Relaxed point defects in MgCdSi2P4 (I-4)

Each is one defect in a periodic cell, named by the atoms that it adds and removes. Nearby atoms may have rearranged, and its site needn't be the most stable one. Unless it was free, the lattice is the bulk crystal's, which may come from another functional.

One interstitial Mg atom (Cd6Mg7P24Si12, charge +2), relaxed in r2SCAN:
49
Lattice="-8.5525 2.8508 -5.1768 -2.8508 8.5525 5.1768 2.8508 8.5525 -5.1768" pbc="T T T"
Cd -5.6 8.542 -7.814
Si -2.866 11.378 -7.777
Cd -5.712 14.224 -7.749
P -4.263 6.837 -6.476
P -1.432 10.225 -6.486
P -4.282 12.531 -6.463
P -7.161 15.937 -6.496
P -7.202 10.224 -6.444
Mg -2.913 8.581 -5.257
Si -5.703 5.672 -5.208
Si -5.689 11.379 -5.156
Si -0.055 11.414 -5.169
Mg -8.503 14.225 -5.243
Mg -2.899 14.243 -5.198
Mg -8.551 8.531 -4.751
P -4.559 4.2 -3.954
P -1.207 7.16 -3.978
P -6.87 18.556 -3.957
P -6.811 7.062 -3.853
P -4.551 9.922 -3.912
P 1.16 9.985 -3.933
P -6.894 12.813 -3.934
P -1.197 12.866 -3.93
P -4.569 15.653 -3.938
Cd -2.872 11.399 -2.65
Cd -3.007 5.666 -2.619
Si -5.686 8.517 -2.571
Si -0.027 8.628 -2.611
Cd -8.543 11.393 -2.586
Si -5.724 14.238 -2.639
Si -0.035 14.255 -2.595
Mg -0.04 5.703 -2.415
P -4.298 7.365 -1.255
P -7.11 9.694 -1.306
P -1.442 9.75 -1.296
P -9.996 13.051 -1.295
P -4.338 13.05 -1.337
P -1.424 15.44 -1.301
P -1.369 4.006 -1.242
Si -2.888 14.243 -0.148
Si -8.564 8.543 -0.039
Si -2.859 8.555 -0.02
Mg -5.72 11.373 -0.043
Mg -0.02 17.102 -0.017
P -4.058 9.976 1.234
P -1.71 12.776 1.196
P -1.742 7.154 1.317
Cd -5.734 8.53 2.534
Si -2.861 11.308 2.565

One interstitial Cd atom (Cd7Mg6P24Si12, charge +1, atomic moments summing to 0.2 μB), relaxed in r2SCAN:
49
Lattice="-8.5525 2.8508 -5.1768 -2.8508 8.5525 5.1768 2.8508 8.5525 -5.1768" pbc="T T T"
Cd -5.715 8.544 -7.704
Cd -5.77 14.232 -7.677
Si -2.959 11.403 -7.628
P -4.307 6.851 -6.366
P -7.187 10.243 -6.443
P -1.488 10.248 -6.386
P -7.148 15.945 -6.368
P -4.334 12.589 -6.328
Si -5.813 5.725 -5.131
Mg -2.89 8.546 -5.127
Mg 2.776 8.538 -5.093
Si -5.797 11.417 -5.114
Mg -2.92 14.318 -5.143
Si -5.727 17.12 -5.067
P -1.058 13.007 -4.01
P -7.01 7.137 -3.879
P -1.202 7.131 -3.891
P -4.613 9.95 -3.861
P -6.954 12.852 -3.85
P 1.11 9.974 -3.842
P -4.582 15.654 -3.803
P -6.907 18.57 -3.836
P -4.751 4.449 -3.631
Cd -2.685 11.618 -2.848
Si -5.813 8.491 -2.586
Si -0.063 8.553 -2.554
Cd -2.842 5.773 -2.476
Cd -8.566 11.422 -2.482
Si -5.777 14.227 -2.52
Si 0.034 14.277 -2.499
Cd -2.913 17.096 -2.492
P -1.422 4.023 -1.27
P -1.516 9.746 -1.267
P -4.324 13.004 -1.257
P -4.335 7.439 -1.217
P -7.11 9.74 -1.19
Mg -4.324 10.278 -1.232
P -10.065 13.052 -1.214
P -1.446 15.406 -1.234
Si -2.836 2.854 0.006
Mg -0.033 5.715 -0.018
Mg -0.043 11.401 0.023
Si -2.872 14.216 0.047
Si -2.813 8.495 0.14
Cd -5.964 11.615 0.4
P -1.694 12.801 1.318
P -1.611 7.077 1.358
P -4.039 9.965 1.356
Si -2.859 11.414 2.638
